Relaxed crystal structures

Ba(ClO3)2 (Fdd2), relaxed in HSE06:
{"group": "Fdd2", "cell": {"a": 11.893, "b": 13.406, "c": 7.825}, "sites": [["Ba", "8a", 0, 0, 0], ["Cl", "16b", 0.0508, 0.2304, 0.6845], ["O", "16b", 0.018, 0.3579, 0.2307], ["O", "16b", 0.0339, 0.1935, 0.1307], ["O", "16b", 0.1161, 0.2048, 0.5323]]}

Zn(IO3)2 (P21), relaxed in HSE06:
{"group": "P2_1", "cell": {"a": 5.51, "b": 5.377, "c": 9.35, "beta": 90.37}, "sites": [["Zn", "2a", 0.2283, 0, 0.2462], ["I", "2a", 0.2659, 0.4315, 0.5635], ["I", "2a", 0.2763, 0.8976, 0.8986], ["O", "2a", 0.0104, 0.7807, 0.3792], ["O", "2a", 0.0997, 0.7111, 0.7751], ["O", "2a", 0.1491, 0.7944, 0.0654], ["O", "2a", 0.3414, 0.2284, 0.4164], ["O", "2a", 0.4468, 0.218, 0.0986], ["O", "2a", 0.4706, 0.2923, 0.6924]]}
